Relaxed structures: R-3m NaInS2(10-14) on Pnma CaTiO3(010)

2 cells of NaInS2(10-14) on 2 of CaTiO3(010), with [20-2-1] along [101]; the film is strained by +0.5% and −3.4% in the plane and +1.1% along its normal. The learned potential PET-MAD placed the film on the substrate, for up to three pairs of terminations. DFT then relaxed up to 6 Å on each side of the interface, with the rest of the substrate held and the rest of the film rigid, and the same atoms of each slab alone.

The interface (20 Ca, 14 In, 14 Na, 60 O, 28 S and 20 Ti atoms), relaxed in r2SCAN+rVV10:
156
Lattice="5.3625 5.4441 0 -5.3625 5.4441 0 0 0 50.4" pbc="T T F"
O -1.165 3.883 6.867
O -1.513 6.605 6.87
O 3.849 6.605 6.87
O -1.165 9.327 6.867
Ti -2.58 2.813 7.225
Ti -0.1 5.534 7.225
Ti 5.262 5.534 7.225
Ti -2.58 8.257 7.225
O 1.205 1.425 7.391
O -3.884 4.148 7.393
O 1.479 4.148 7.393
O 1.205 6.869 7.391
Ca 0.092 2.899 8.895
Ca -2.771 5.622 8.894
Ca 2.592 5.622 8.894
Ca 0.092 8.343 8.895
O -2.247 2.633 9.031
O -0.431 5.353 9.03
O 4.931 5.353 9.03
O -2.247 8.077 9.031
O 1.131 1.59 10.607
O -3.81 4.312 10.608
O 1.552 4.312 10.608
O 1.131 7.034 10.607
Ti 0.013 5.375 10.947
Ti -2.694 8.098 10.946
Ti 2.668 8.098 10.946
Ti 0.013 10.819 10.947
O -1.13 3.894 11.25
O -1.549 6.616 11.25
O 3.813 6.616 11.25
O -1.13 9.338 11.25
Ca -0.044 2.497 12.817
O 2.273 2.821 12.817
Ca -2.637 5.219 12.817
Ca 2.725 5.219 12.817
O -4.954 5.543 12.817
O 0.408 5.543 12.817
Ca -0.044 7.941 12.817
O 2.273 8.265 12.817
O -1.122 3.865 14.418
O -1.559 6.587 14.418
O 3.803 6.587 14.418
O -1.122 9.309 14.418
Ti 0 0 14.722
Ti -2.681 2.722 14.722
Ti 2.681 2.722 14.722
Ti 0 5.444 14.722
O 1.122 1.579 15.026
O -3.803 4.302 15.026
O 1.559 4.302 15.026
O 1.122 7.024 15.026
O -2.273 2.623 16.627
Ca 0.044 2.947 16.627
O -0.408 5.345 16.627
O 4.954 5.345 16.627
Ca -2.725 5.669 16.627
Ca 2.637 5.669 16.627
O -2.273 8.067 16.627
Ca 0.044 8.391 16.627
O 1.122 1.579 18.227
O -3.803 4.302 18.227
O 1.559 4.302 18.227
O 1.122 7.024 18.227
Ti 0 0 18.532
Ti -2.681 2.722 18.532
Ti 2.681 2.722 18.532
Ti 0 5.444 18.532
O -1.122 3.865 18.836
O -1.559 6.587 18.836
O 3.803 6.587 18.836
O -1.122 9.309 18.836
Ca -0.019 2.523 20.406
O 2.29 2.815 20.413
Ca -2.642 5.233 20.399
Ca 2.709 5.218 20.41
O -4.972 5.549 20.447
O 0.397 5.529 20.409
Ca -0.052 7.929 20.405
O 2.281 8.262 20.441
O -1.56 6.574 22.037
O -1.139 3.84 22.076
O 3.799 6.574 22.122
O -1.109 9.309 22.076
Ti 0.022 0.035 22.363
Ti -2.709 2.751 22.356
Ti 2.683 2.764 22.382
Ti -0.001 5.479 22.373
O 1.11 1.578 22.598
O -3.799 4.306 22.604
O 1.569 4.306 22.56
O 1.11 7.033 22.567
Ca -0.084 2.943 24.022
Ca 2.735 5.632 24.038
Ca -2.6 5.683 24.02
Ca -0.058 8.369 24.038
O -0.294 5.339 24.213
O -2.357 8.068 24.215
O -2.439 2.604 24.328
O 5.069 5.324 24.334
In -2.604 2.748 26.617
Na -0.065 5.421 26.591
In 5.336 5.444 26.605
Na -2.64 8.142 26.588
S -0.038 2.588 26.72
S -2.826 5.321 26.696
S 2.723 5.52 26.787
S 0.131 8.218 26.769
S 2.678 8.128 29.34
S -0.031 10.843 29.327
Na 0.084 2.775 29.488
Na -2.622 5.505 29.478
In 2.756 5.515 29.495
In 0.095 8.24 29.49
S 0.156 5.603 29.564
S -2.511 8.32 29.558
S 2.772 5.528 32.125
S 0.09 8.25 32.125
Na -2.505 2.886 32.238
Na -5.186 5.608 32.238
In 0.178 5.606 32.237
In -2.503 8.328 32.237
S 0.264 2.964 32.351
S -2.417 5.686 32.351
S 0.186 5.625 34.894
S -2.495 8.347 34.894
In 0.273 2.981 35.006
In -2.408 5.703 35.006
Na 2.954 5.705 35.007
Na 0.272 8.427 35.007
S -2.322 3.061 35.12
S -5.003 5.783 35.12
S 0.281 3 37.663
S -2.4 5.722 37.663
In -2.312 3.078 37.775
In -4.994 5.8 37.775
Na 0.368 5.802 37.776
Na -2.314 8.524 37.776
S 3.136 5.88 37.889
S 0.455 8.602 37.889
S -2.305 3.077 40.449
S -4.987 5.799 40.449
S 0.53 5.965 40.543
S -2.151 8.687 40.543
Na 0.444 3.15 40.6
Na -2.238 5.872 40.6
In 3.153 5.904 40.556
In 0.472 8.626 40.556
In 0.456 5.875 43.086
In -2.226 8.597 43.086
S 3.077 5.831 43.208
S 0.396 8.553 43.208
Na -2.15 3.239 43.374
Na -4.832 5.961 43.374
S 0.65 3.358 43.548
S -2.031 6.08 43.548

The strained slab of R-3m NaInS2(10-14) alone (14 In, 14 Na and 28 S atoms), relaxed in r2SCAN+rVV10:
56
Lattice="5.3625 5.4441 0 -5.3625 5.4441 0 0 0 30.24" pbc="T T F"
S -0.116 2.588 6.58
S -2.796 5.311 6.58
Na 0.002 5.428 6.75
Na -2.681 8.15 6.754
S 2.813 5.561 6.921
S 0.132 8.283 6.92
In -2.603 2.795 7.041
In -5.284 5.516 7.04
Na 0.087 2.797 9.517
Na -2.596 5.52 9.523
In 2.741 5.49 9.574
S 2.681 8.147 9.583
In 0.061 8.211 9.574
S 0 10.868 9.583
S 0.154 5.594 9.677
S -2.527 8.316 9.677
S 2.753 5.513 12.238
S 0.071 8.235 12.238
Na -2.523 2.87 12.351
Na -5.205 5.592 12.351
In 0.159 5.591 12.35
In -2.522 8.313 12.35
S 0.245 2.948 12.464
S -2.436 5.67 12.464
S 0.167 5.61 15.007
S -2.514 8.332 15.007
In 0.254 2.966 15.119
In -2.427 5.688 15.119
Na 2.935 5.689 15.12
Na 0.253 8.411 15.12
S -2.341 3.045 15.233
S -5.022 5.767 15.233
S 0.262 2.985 17.776
S -2.419 5.707 17.776
In -2.331 3.062 17.888
In -5.013 5.785 17.888
Na 0.349 5.786 17.889
Na -2.332 8.508 17.889
S 3.117 5.864 18.002
S 0.436 8.586 18.002
S -2.324 3.062 20.562
S -5.005 5.784 20.562
Na 0.425 3.135 20.713
Na -2.256 5.857 20.713
S 0.511 5.949 20.656
In 3.134 5.889 20.669
In 0.453 8.611 20.669
S -2.17 8.671 20.656
In 0.437 5.859 23.198
In -2.244 8.581 23.198
S 3.058 5.816 23.321
S 0.377 8.538 23.321
Na -2.169 3.224 23.486
Na -4.851 5.946 23.486
S 0.632 3.343 23.661
S -2.05 6.065 23.661

The interface (20 Ca, 14 In, 14 Na, 60 O, 28 S and 20 Ti atoms), relaxed in r2SCAN+rVV10:
156
Lattice="5.3625 5.4441 0 -5.3625 5.4441 0 0 0 50.4" pbc="T T F"
O -2.336 2.587 6.953
O -0.342 5.307 6.953
O 5.021 5.307 6.953
O -2.336 8.031 6.953
Ca -0.086 2.984 7.163
Ca -2.589 5.703 7.162
Ca 2.774 5.703 7.162
Ca -0.086 8.428 7.163
O 1.096 1.595 8.569
O -3.775 4.319 8.569
O 1.587 4.319 8.569
O 1.096 7.04 8.569
Ti 0.003 0.055 8.805
Ti -2.681 2.776 8.804
Ti 2.682 2.776 8.804
Ti 0.003 5.499 8.805
O -1.092 3.814 9.116
O -1.587 6.536 9.118
O 3.775 6.536 9.118
O -1.092 9.259 9.116
Ca -0.026 2.506 10.79
O 2.286 2.821 10.765
Ca -2.654 5.226 10.79
Ca 2.708 5.226 10.79
O -4.966 5.543 10.764
O 0.396 5.543 10.764
Ca -0.026 7.95 10.79
O 2.286 8.265 10.765
O -1.122 3.865 12.347
O -1.559 6.587 12.347
O 3.803 6.587 12.347
O -1.122 9.309 12.347
Ti 0 0 12.651
Ti -2.681 2.722 12.651
Ti 2.681 2.722 12.651
Ti 0 5.444 12.651
O 1.122 1.579 12.955
O -3.803 4.302 12.955
O 1.559 4.302 12.955
O 1.122 7.024 12.955
O -2.273 2.623 14.556
Ca 0.044 2.947 14.556
O -0.408 5.345 14.556
O 4.954 5.345 14.556
Ca -2.725 5.669 14.556
Ca 2.637 5.669 14.556
O -2.273 8.067 14.556
Ca 0.044 8.391 14.556
O 1.122 1.579 16.157
O -3.803 4.302 16.157
O 1.559 4.302 16.157
O 1.122 7.024 16.157
Ti 0 0 16.461
Ti -2.681 2.722 16.461
Ti 2.681 2.722 16.461
Ti 0 5.444 16.461
O -1.122 3.865 16.765
O -1.559 6.587 16.765
O 3.803 6.587 16.765
O -1.122 9.309 16.765
Ca -0.044 2.497 18.366
O 2.273 2.821 18.366
Ca -2.637 5.219 18.366
Ca 2.725 5.219 18.366
O -4.954 5.543 18.366
O 0.408 5.543 18.366
Ca -0.044 7.941 18.366
O 2.273 8.265 18.366
O 3.819 6.592 19.941
O -1.127 9.314 19.945
O -1.126 3.874 19.952
O -1.563 6.596 19.974
Ti 2.664 2.72 20.251
Ti 0.002 5.443 20.26
Ti 2.688 8.152 20.259
Ti -0.004 10.863 20.256
O 1.13 1.577 20.604
O -3.808 4.303 20.57
O 1.564 4.3 20.567
O 1.12 7.024 20.559
O -2.281 2.592 22.139
Ca 0.053 2.963 22.227
O -0.371 5.343 22.156
O 4.923 5.299 22.176
Ca -2.733 5.678 22.199
Ca 2.581 5.678 22.242
O -2.267 8.123 22.19
Ca 0.093 8.383 22.227
O -3.812 4.235 23.719
O 1.119 1.529 23.822
O 1.127 6.94 23.805
O 1.594 4.235 23.913
Ti -0.066 0.105 24.006
Ti 2.759 2.8 24.021
Ti -2.622 2.856 24.013
Ti -0.11 5.566 24.047
O -1.067 3.796 24.205
O -1.675 6.479 24.229
O 3.777 6.514 24.252
O -0.986 9.144 24.44
Na -0.041 2.765 25.961
Na 2.672 5.466 25.967
In -0.124 8.339 26.484
S 2.459 8.363 26.524
S -0.046 5.685 26.599
S -5.191 5.5 26.663
In -2.595 5.488 26.75
S -2.71 8.103 26.719
S -0.065 8.306 29.218
Na -2.641 2.704 29.346
S -2.698 5.539 29.336
In -5.315 5.463 29.42
Na 0.087 5.465 29.387
In -2.642 8.202 29.425
S 0.136 2.634 29.495
S 2.825 5.372 29.478
S -5.294 5.435 32.046
S -2.612 8.157 32.046
In 0.156 2.636 32.159
Na -2.526 5.356 32.16
In 2.838 5.358 32.159
Na 0.155 8.078 32.16
S -2.439 2.556 32.272
S 0.242 5.278 32.272
S 0.164 2.616 34.815
S 2.846 5.338 34.815
In -2.429 2.539 34.928
Na -5.112 5.259 34.928
In 0.252 5.261 34.928
Na -2.431 7.981 34.928
S -2.344 5.181 35.041
S 0.338 7.903 35.041
S -2.421 2.519 37.584
S 0.26 5.241 37.584
Na 0.346 2.44 37.697
In -2.334 5.164 37.697
Na 3.027 5.162 37.697
In 0.347 7.886 37.697
S -4.929 5.084 37.81
S -2.248 7.806 37.81
S -2.327 5.164 40.37
S 0.354 7.886 40.37
S 0.508 2.277 40.464
Na -2.259 2.37 40.521
S 3.189 4.999 40.464
In -4.912 5.06 40.477
Na 0.422 5.092 40.521
In -2.231 7.782 40.477
In 0.434 2.367 43.007
In 3.115 5.089 43.007
S -4.988 5.133 43.129
S -2.307 7.855 43.129
Na -2.172 5.002 43.295
Na 0.509 7.725 43.295
S -2.052 2.161 43.469
S 0.629 4.884 43.469
